Relaxed surfaces of BaZnVF7 (P21/c)

Miller indices refer to the conventional cell with roughly a = 5.7 Å, b = 10.1 Å, c = 9.7 Å, beta = 92.8°. A slab's termination, or an adsorbate's site, needn't be the most stable one. Unless it was free, the lattice is the bulk crystal's, which may come from another functional.

A (10-2) slab (8 Ba, 56 F, 8 V and 8 Zn atoms, net moment 16 μB), relaxed in r2SCAN+rVV10 with the first 32 atoms held:
80
Lattice="9.8572 0 0 0 14.2219 0 0 0 22.9604" pbc="T T F"
F 0.419 1.21 10.128
F 5.474 1.301 10.072
F 4.51 8.321 10.128
F 9.312 8.412 10.072
Ba 3.112 6.11 10.518
F 7.943 6.085 10.524
Ba 1.816 13.221 10.518
F 6.843 13.196 10.524
F 4.528 3.789 10.909
F 0.401 10.9 10.909
F 9.292 3.884 11.002
F 5.494 10.995 11.002
Zn 0.993 2.673 11.21
Zn 3.936 9.784 11.21
F 2.908 1.537 11.378
F 2.021 8.648 11.378
F 7.836 1.45 11.583
F 6.949 8.561 11.583
Zn 5.921 0.314 11.75
Zn 8.864 7.425 11.75
F 0.565 6.214 11.958
F 4.363 13.325 11.958
F 5.329 6.309 12.051
F 9.457 13.42 12.051
F 1.914 4.013 12.436
Ba 6.745 3.988 12.442
F 3.014 11.124 12.436
Ba 8.041 11.099 12.442
F 5.347 1.777 12.832
F 9.439 8.888 12.832
F 0.545 1.686 12.888
F 4.383 8.797 12.888
F 7.513 5.564 7.902
F 7.273 12.675 7.902
F 4.734 3.116 8.155
F 9.066 3.262 8.229
F 0.194 10.227 8.155
F 5.719 10.373 8.229
Zn 5.89 4.558 8.403
Zn 8.896 11.669 8.403
F 4.963 6.153 8.658
F 9.823 13.264 8.658
F 3.023 0.964 8.849
F 1.905 8.075 8.849
Ba 8.05 1.013 9.017
Ba 6.736 8.124 9.017
F 0.466 5.684 9.118
F 4.463 12.795 9.118
V 8.788 4.754 9.32
V 5.998 11.865 9.32
F 7.056 3.718 9.721
F 7.729 10.829 9.721
V 3.811 2.312 9.787
F 2.259 3.466 9.761
V 1.117 9.423 9.787
F 2.669 10.577 9.761
V 8.74 0.675 13.174
F 2.801 6.38 13.24
F 7.598 6.632 13.199
V 6.046 7.786 13.174
F 2.128 13.491 13.24
F 7.188 13.743 13.199
V 1.07 5.344 13.64
V 3.859 12.455 13.64
F 9.392 4.414 13.843
F 5.394 11.524 13.843
Ba 3.121 1.974 13.943
Ba 1.807 9.084 13.943
F 7.952 2.023 14.111
F 6.834 9.134 14.111
F 4.894 3.945 14.303
F 0.034 11.056 14.303
Zn 3.967 5.54 14.557
Zn 0.962 12.651 14.557
F 0.791 6.836 14.731
F 4.138 13.947 14.731
F 5.123 6.982 14.805
F 9.663 14.093 14.805
F 2.344 4.534 15.058
F 2.584 11.645 15.058

A (10-2) slab with CO added as an adsorbate (8 Ba, 1 C, 56 F, 1 O, 8 V and 8 Zn atoms, net moment 16 μB), relaxed in r2SCAN+rVV10 with the first 42 atoms held:
82
Lattice="9.8572 0 0 0 14.2219 0 0 0 22.9604" pbc="T T F"
F 7.513 5.564 6.652
F 7.273 12.675 6.652
F 4.734 3.116 6.905
F 0.194 10.227 6.905
F 9.066 3.262 6.979
F 5.719 10.373 6.979
Zn 5.89 4.558 7.153
Zn 8.896 11.669 7.153
F 4.963 6.153 7.408
F 9.823 13.264 7.408
F 3.023 0.964 7.599
F 1.905 8.075 7.599
Ba 8.05 1.013 7.767
Ba 6.736 8.124 7.767
F 0.466 5.684 7.868
F 4.463 12.795 7.868
V 8.788 4.754 8.07
V 5.998 11.865 8.07
V 3.811 2.312 8.537
F 2.259 3.466 8.511
F 7.056 3.718 8.471
V 1.117 9.423 8.537
F 2.669 10.577 8.511
F 7.729 10.829 8.471
F 5.474 1.301 8.822
F 9.312 8.412 8.822
F 0.419 1.21 8.878
F 4.51 8.321 8.878
Ba 3.112 6.11 9.268
F 7.943 6.085 9.274
Ba 1.816 13.221 9.268
F 6.843 13.196 9.274
F 4.528 3.789 9.659
F 0.401 10.9 9.659
F 9.292 3.884 9.752
F 5.494 10.995 9.752
Zn 0.993 2.673 9.96
Zn 3.936 9.784 9.96
F 2.908 1.537 10.128
F 2.021 8.648 10.128
F 7.836 1.45 10.333
F 6.949 8.561 10.333
Zn 5.985 0.322 10.546
Zn 8.789 7.466 10.555
F 0.448 6.293 10.789
F 4.387 13.47 10.827
F 9.493 13.396 10.904
F 1.937 4.063 11.184
F 5.198 6.199 11.167
F 3.036 11.138 11.19
Ba 7.027 3.936 11.328
Ba 7.879 11.122 11.305
F 5.427 1.819 11.595
F 9.374 8.96 11.6
F 0.585 1.658 11.659
F 4.385 8.774 11.656
V 8.781 0.654 11.948
F 2.734 6.481 11.975
F 7.569 6.645 12.012
V 6.034 7.815 12.015
F 7.202 13.753 12
F 2.082 13.391 12.095
V 1.095 5.388 12.419
V 3.842 12.451 12.429
F 9.448 4.381 12.633
F 5.431 11.58 12.589
Ba 3.211 2.034 12.661
Ba 1.753 9.113 12.681
F 8.002 2.022 12.895
F 6.838 9.191 12.893
Zn 4.113 5.587 13.047
F 5.026 3.962 13.08
F 0.037 11.137 13.136
F 0.743 6.846 13.525
F 5.117 7.084 13.64
Zn 1.006 12.675 13.573
F 4.022 13.913 13.609
F 9.598 14.111 13.585
F 2.461 4.579 13.708
F 2.732 11.437 13.795
C 1.757 13.149 15.509
O 2.29 13.326 16.478

A (10-2) slab with CO added as an adsorbate (8 Ba, 1 C, 56 F, 1 O, 8 V and 8 Zn atoms, net moment 16 μB), relaxed in r2SCAN+rVV10 with the first 42 atoms held:
82
Lattice="9.8572 0 0 0 14.2219 0 0 0 22.9604" pbc="T T F"
F 7.513 5.564 6.652
F 7.273 12.675 6.652
F 4.734 3.116 6.905
F 0.194 10.227 6.905
F 9.066 3.262 6.979
F 5.719 10.373 6.979
Zn 5.89 4.558 7.153
Zn 8.896 11.669 7.153
F 4.963 6.153 7.408
F 9.823 13.264 7.408
F 3.023 0.964 7.599
F 1.905 8.075 7.599
Ba 8.05 1.013 7.767
Ba 6.736 8.124 7.767
F 0.466 5.684 7.868
F 4.463 12.795 7.868
V 8.788 4.754 8.07
V 5.998 11.865 8.07
V 3.811 2.312 8.537
F 2.259 3.466 8.511
F 7.056 3.718 8.471
V 1.117 9.423 8.537
F 2.669 10.577 8.511
F 7.729 10.829 8.471
F 5.474 1.301 8.822
F 9.312 8.412 8.822
F 0.419 1.21 8.878
F 4.51 8.321 8.878
Ba 3.112 6.11 9.268
F 7.943 6.085 9.274
Ba 1.816 13.221 9.268
F 6.843 13.196 9.274
F 4.528 3.789 9.659
F 0.401 10.9 9.659
F 9.292 3.884 9.752
F 5.494 10.995 9.752
Zn 0.993 2.673 9.96
Zn 3.936 9.784 9.96
F 2.908 1.537 10.128
F 2.021 8.648 10.128
F 7.836 1.45 10.333
F 6.949 8.561 10.333
Zn 5.961 0.347 10.529
Zn 8.784 7.489 10.566
F 4.45 13.312 10.74
F 0.444 6.321 10.755
F 9.449 13.465 10.819
F 1.919 4.105 11.19
F 5.194 6.209 11.172
F 3.027 11.095 11.176
Ba 6.967 3.942 11.332
Ba 7.974 11.147 11.291
F 9.396 8.993 11.618
F 0.558 1.719 11.679
F 5.278 1.688 11.698
F 4.39 8.778 11.67
V 8.723 0.644 11.935
F 2.72 6.52 11.972
F 7.569 6.646 12.002
V 6.039 7.825 12.02
F 2.335 13.494 11.981
F 7.085 13.703 11.976
V 3.967 12.397 12.333
V 1.066 5.445 12.405
F 5.461 11.389 12.448
F 9.415 4.439 12.616
Ba 1.769 9.189 12.699
F 7.915 2.033 12.843
Ba 2.986 2.105 12.776
F 6.886 9.182 12.89
F 4.956 3.968 13.052
Zn 4.085 5.616 13.052
F 0.341 11.407 13.102
F 0.708 6.924 13.482
F 9.4 14.036 13.49
F 5.121 7.092 13.644
Zn 1.212 13.02 13.615
F 2.409 4.655 13.727
F 2.952 11.636 13.737
C 4.895 13.704 13.696
F 2.238 0.165 14.41
O 5.403 0.086 14.5

A (10-2) slab (8 Ba, 56 F, 8 V and 8 Zn atoms, net moment 16 μB), relaxed in r2SCAN+rVV10 with the first 42 atoms held:
80
Lattice="9.8572 0 0 0 14.2219 0 0 0 22.9604" pbc="T T F"
F 7.513 5.564 6.652
F 7.273 12.675 6.652
F 4.734 3.116 6.905
F 0.194 10.227 6.905
F 9.066 3.262 6.979
F 5.719 10.373 6.979
Zn 5.89 4.558 7.153
Zn 8.896 11.669 7.153
F 4.963 6.153 7.408
F 9.823 13.264 7.408
F 3.023 0.964 7.599
F 1.905 8.075 7.599
Ba 8.05 1.013 7.767
Ba 6.736 8.124 7.767
F 0.466 5.684 7.868
F 4.463 12.795 7.868
V 8.788 4.754 8.07
V 5.998 11.865 8.07
V 3.811 2.312 8.537
F 2.259 3.466 8.511
F 7.056 3.718 8.471
V 1.117 9.423 8.537
F 2.669 10.577 8.511
F 7.729 10.829 8.471
F 5.474 1.301 8.822
F 9.312 8.412 8.822
F 0.419 1.21 8.878
F 4.51 8.321 8.878
Ba 3.112 6.11 9.268
F 7.943 6.085 9.274
Ba 1.816 13.221 9.268
F 6.843 13.196 9.274
F 4.528 3.789 9.659
F 0.401 10.9 9.659
F 9.292 3.884 9.752
F 5.494 10.995 9.752
Zn 0.993 2.673 9.96
Zn 3.936 9.784 9.96
F 2.908 1.537 10.128
F 2.021 8.648 10.128
F 7.836 1.45 10.333
F 6.949 8.561 10.333
Zn 5.992 0.342 10.553
Zn 8.795 7.452 10.553
F 0.457 6.279 10.756
F 4.475 13.389 10.76
F 5.189 6.208 11.146
F 9.595 13.32 11.141
F 1.935 4.06 11.19
F 2.995 11.169 11.192
Ba 6.997 3.962 11.311
Ba 7.791 11.074 11.308
F 5.417 1.834 11.586
F 9.371 8.947 11.583
F 0.551 1.677 11.658
F 4.377 8.786 11.656
V 8.765 0.693 12.007
F 2.727 6.488 11.972
F 7.559 6.639 12.003
V 6.021 7.806 12.008
F 2.203 13.597 11.97
F 7.227 13.75 12.006
V 1.084 5.397 12.404
V 3.847 12.508 12.407
F 9.433 4.391 12.61
F 5.355 11.503 12.614
Ba 3.203 2.043 12.694
Ba 1.726 9.153 12.695
F 7.957 2.055 12.905
F 6.83 9.167 12.905
F 5.009 3.981 13.069
Zn 4.082 5.596 13.074
F 9.777 11.092 13.064
Zn 0.85 12.706 13.074
F 0.715 6.872 13.482
F 4.209 13.982 13.487
F 5.104 7.086 13.633
F 9.683 14.193 13.632
F 2.434 4.602 13.719
F 2.495 11.711 13.722

A (10-2) slab (8 Ba, 56 F, 8 V and 8 Zn atoms, net moment 16 μB), relaxed in HSE06+D4 with the first 42 atoms held:
80
Lattice="9.8572 0 0 0 14.2219 0 0 0 22.9604" pbc="T T F"
F 7.513 5.564 6.652
F 7.273 12.675 6.652
F 4.734 3.116 6.905
F 0.194 10.227 6.905
F 9.066 3.262 6.979
F 5.719 10.373 6.979
Zn 5.89 4.558 7.153
Zn 8.896 11.669 7.153
F 4.963 6.153 7.408
F 9.823 13.264 7.408
F 3.023 0.964 7.599
F 1.905 8.075 7.599
Ba 8.05 1.013 7.767
Ba 6.736 8.124 7.767
F 0.466 5.684 7.868
F 4.463 12.795 7.868
V 8.788 4.754 8.07
V 5.998 11.865 8.07
V 3.811 2.312 8.537
F 2.259 3.466 8.511
F 7.056 3.718 8.471
V 1.117 9.423 8.537
F 2.669 10.577 8.511
F 7.729 10.829 8.471
F 5.474 1.301 8.822
F 9.312 8.412 8.822
F 0.419 1.21 8.878
F 4.51 8.321 8.878
Ba 3.112 6.11 9.268
F 7.943 6.085 9.274
Ba 1.816 13.221 9.268
F 6.843 13.196 9.274
F 4.528 3.789 9.659
F 0.401 10.9 9.659
F 9.292 3.884 9.752
F 5.494 10.995 9.752
Zn 0.993 2.673 9.96
Zn 3.936 9.784 9.96
F 2.908 1.537 10.128
F 2.021 8.648 10.128
F 7.836 1.45 10.333
F 6.949 8.561 10.333
Zn 5.989 0.347 10.559
Zn 8.797 7.458 10.559
F 0.449 6.282 10.846
F 4.479 13.393 10.846
F 5.209 6.22 11.162
F 9.576 13.331 11.162
F 1.902 4.037 11.253
F 3.027 11.148 11.253
Ba 7.011 3.964 11.367
Ba 7.775 11.074 11.367
F 5.411 1.848 11.593
F 9.375 8.959 11.593
F 0.541 1.669 11.666
F 4.388 8.78 11.666
V 8.761 0.695 12.023
F 2.743 6.441 12.001
F 7.563 6.652 12.02
V 6.024 7.806 12.023
F 2.185 13.552 12.001
F 7.223 13.763 12.02
V 1.091 5.396 12.475
V 3.837 12.507 12.475
Ba 3.22 2.041 12.715
F 9.425 4.427 12.699
Ba 1.708 9.152 12.715
F 5.361 11.538 12.699
F 7.956 2.061 12.92
F 6.83 9.172 12.92
F 5.02 3.984 13.123
F 9.766 11.095 13.123
Zn 4.086 5.598 13.163
Zn 0.843 12.709 13.163
F 0.782 6.884 13.565
F 4.147 13.995 13.565
F 5.128 7.092 13.661
F 9.658 14.203 13.661
F 2.431 4.601 13.787
F 2.498 11.712 13.787

A (10-2) slab with CO added as an adsorbate (8 Ba, 1 C, 56 F, 1 O, 8 V and 8 Zn atoms, net moment 16 μB), relaxed in HSE06+D4 with the first 42 atoms held:
82
Lattice="9.8572 0 0 0 14.2219 0 0 0 22.9604" pbc="T T F"
F 7.513 5.564 6.652
F 7.273 12.675 6.652
F 4.734 3.116 6.905
F 0.194 10.227 6.905
F 9.066 3.262 6.979
F 5.719 10.373 6.979
Zn 5.89 4.558 7.153
Zn 8.896 11.669 7.153
F 4.963 6.153 7.408
F 9.823 13.264 7.408
F 3.023 0.964 7.599
F 1.905 8.075 7.599
Ba 8.05 1.013 7.767
Ba 6.736 8.124 7.767
F 0.466 5.684 7.868
F 4.463 12.795 7.868
V 8.788 4.754 8.07
V 5.998 11.865 8.07
V 3.811 2.312 8.537
F 2.259 3.466 8.511
F 7.056 3.718 8.471
V 1.117 9.423 8.537
F 2.669 10.577 8.511
F 7.729 10.829 8.471
F 5.474 1.301 8.822
F 9.312 8.412 8.822
F 0.419 1.21 8.878
F 4.51 8.321 8.878
Ba 3.112 6.11 9.268
F 7.943 6.085 9.274
Ba 1.816 13.221 9.268
F 6.843 13.196 9.274
F 4.528 3.789 9.659
F 0.401 10.9 9.659
F 9.292 3.884 9.752
F 5.494 10.995 9.752
Zn 0.993 2.673 9.96
Zn 3.936 9.784 9.96
F 2.908 1.537 10.128
F 2.021 8.648 10.128
F 7.836 1.45 10.333
F 6.949 8.561 10.333
Zn 5.979 0.325 10.555
Zn 8.794 7.469 10.561
F 0.441 6.29 10.874
F 9.489 13.394 10.925
F 4.392 13.468 10.9
F 1.905 4.042 11.246
F 5.212 6.205 11.199
F 3.065 11.122 11.25
Ba 7.049 3.931 11.391
Ba 7.865 11.118 11.365
F 5.425 1.831 11.607
F 9.383 8.97 11.606
F 0.577 1.649 11.666
F 4.396 8.768 11.665
V 8.783 0.65 11.961
F 2.744 6.445 12.002
F 7.572 6.657 12.028
V 6.039 7.818 12.032
F 7.207 13.758 12.01
F 2.071 13.355 12.136
V 1.104 5.39 12.488
V 3.83 12.455 12.492
Ba 3.227 2.034 12.681
F 9.443 4.414 12.726
Ba 1.738 9.117 12.706
F 5.426 11.61 12.682
F 8.007 2.017 12.912
F 6.84 9.197 12.909
F 5.037 3.966 13.133
Zn 4.124 5.595 13.115
F 0 11.11 13.222
F 0.8 6.863 13.603
Zn 0.981 12.655 13.622
F 9.592 14.112 13.605
F 5.142 7.096 13.669
F 3.986 13.931 13.663
F 2.459 4.587 13.769
F 2.703 11.451 13.853
C 1.618 13.173 15.665
O 2.036 13.411 16.671
